Relaxed structures: KTiF2Cl2

In KTiF2Cl2, every Ti atom was replaced by Al, V, Mn or Ni. Each began in the structure of KTiF2Cl2, and the atoms and the lattice relaxed within its symmetry.

KTiF2Cl2 (P4/mmm), spin-polarized, relaxed in r2SCAN-L (VASP):
{"group": "P4/mmm", "cell": {"a": 3.913, "c": 8.184}, "sites": [["Cl", "2h", 0.5, 0.5, 0.2032], ["F", "2e", 0, 0.5, 0.5], ["K", "1a", 0, 0, 0], ["Ti", "1d", 0.5, 0.5, 0.5]]}

KAlF2Cl2 (P4/mmm), relaxed in PBEsol (our DFT code):
{"group": "P4/mmm", "cell": {"a": 3.683, "c": 8.017}, "sites": [["Al", "1d", 0.5, 0.5, 0.5], ["Cl", "2h", 0.5, 0.5, 0.2131], ["F", "2e", 0, 0.5, 0.5], ["K", "1a", 0, 0, 0]]}

KAlF2Cl2 (P4/mmm), relaxed in r2SCAN-L (VASP):
{"group": "P4/mmm", "cell": {"a": 3.668, "c": 8.046}, "sites": [["Al", "1d", 0.5, 0.5, 0.5], ["Cl", "2h", 0.5, 0.5, 0.2151], ["F", "2e", 0, 0.5, 0.5], ["K", "1a", 0, 0, 0]]}

KAlF2Cl2 (P4/mmm), relaxed in HSE03 (our DFT code):
{"group": "P4/mmm", "cell": {"a": 3.686, "c": 8.139}, "sites": [["Al", "1d", 0.5, 0.5, 0.5], ["Cl", "2h", 0.5, 0.5, 0.2167], ["F", "2e", 0, 0.5, 0.5], ["K", "1a", 0, 0, 0]]}

KVF2Cl2 (P4/mmm), spin-polarized, relaxed in r2SCAN-L (VASP):
{"group": "P4/mmm", "cell": {"a": 3.864, "c": 8.101}, "sites": [["Cl", "2h", 0.5, 0.5, 0.206], ["F", "2e", 0, 0.5, 0.5], ["K", "1a", 0, 0, 0], ["V", "1d", 0.5, 0.5, 0.5]]}

KVF2Cl2 (P4/mmm), spin-polarized, relaxed in HSE03 (our DFT code):
{"group": "P4/mmm", "cell": {"a": 3.881, "c": 8.2}, "sites": [["Cl", "2h", 0.5, 0.5, 0.2083], ["F", "2e", 0, 0.5, 0.5], ["K", "1a", 0, 0, 0], ["V", "1d", 0.5, 0.5, 0.5]]}

KMnF2Cl2 (P4/mmm), spin-polarized, unstable to distortion according to a learned potential, relaxed in r2SCAN-L (VASP):
{"group": "P4/mmm", "cell": {"a": 3.886, "c": 7.929}, "sites": [["Cl", "2h", 0.5, 0.5, 0.2047], ["F", "2e", 0, 0.5, 0.5], ["K", "1a", 0, 0, 0], ["Mn", "1d", 0.5, 0.5, 0.5]]}

KMnF2Cl2 (P4/mmm), spin-polarized, unstable to distortion according to a learned potential, relaxed in HSE03 (our DFT code):
{"group": "P4/mmm", "cell": {"a": 3.917, "c": 7.988}, "sites": [["Cl", "2h", 0.5, 0.5, 0.2053], ["F", "2e", 0, 0.5, 0.5], ["K", "1a", 0, 0, 0], ["Mn", "1d", 0.5, 0.5, 0.5]]}

KNiF2Cl2 (P4/mmm), unstable to distortion according to a learned potential, relaxed in PBEsol (our DFT code):
{"group": "P4/mmm", "cell": {"a": 3.818, "c": 7.46}, "sites": [["Cl", "2h", 0.5, 0.5, 0.2051], ["F", "2e", 0, 0.5, 0.5], ["K", "1a", 0, 0, 0], ["Ni", "1d", 0.5, 0.5, 0.5]]}

KNiF2Cl2 (P4/mmm), unstable to distortion according to a learned potential, relaxed in r2SCAN-L (VASP):
{"group": "P4/mmm", "cell": {"a": 3.824, "c": 7.569}, "sites": [["Cl", "2h", 0.5, 0.5, 0.2066], ["F", "2e", 0, 0.5, 0.5], ["K", "1a", 0, 0, 0], ["Ni", "1d", 0.5, 0.5, 0.5]]}

KNiF2Cl2 (P4/mmm), held on the lattice of KTiF2Cl2, relaxed in r2SCAN (our DFT code):
{"group": "P4/mmm", "cell": {"a": 3.911, "c": 8.257}, "sites": [["Cl", "2h", 0.5, 0.5, 0.2256], ["F", "2e", 0, 0.5, 0.5], ["K", "1a", 0, 0, 0], ["Ni", "1d", 0.5, 0.5, 0.5]]}

KNiF2Cl2 (P4/mmm), held on the lattice of KTiF2Cl2, relaxed in PBEsol (our DFT code):
{"group": "P4/mmm", "cell": {"a": 3.897, "c": 8.147}, "sites": [["Cl", "2h", 0.5, 0.5, 0.2241], ["F", "2e", 0, 0.5, 0.5], ["K", "1a", 0, 0, 0], ["Ni", "1d", 0.5, 0.5, 0.5]]}

KNiF2Cl2 (P4/mmm), held on the lattice of KTiF2Cl2, relaxed in r2SCAN-L (VASP):
{"group": "P4/mmm", "cell": {"a": 3.912, "c": 8.187}, "sites": [["Cl", "2h", 0.5, 0.5, 0.2222], ["F", "2e", 0, 0.5, 0.5], ["K", "1a", 0, 0, 0], ["Ni", "1d", 0.5, 0.5, 0.5]]}
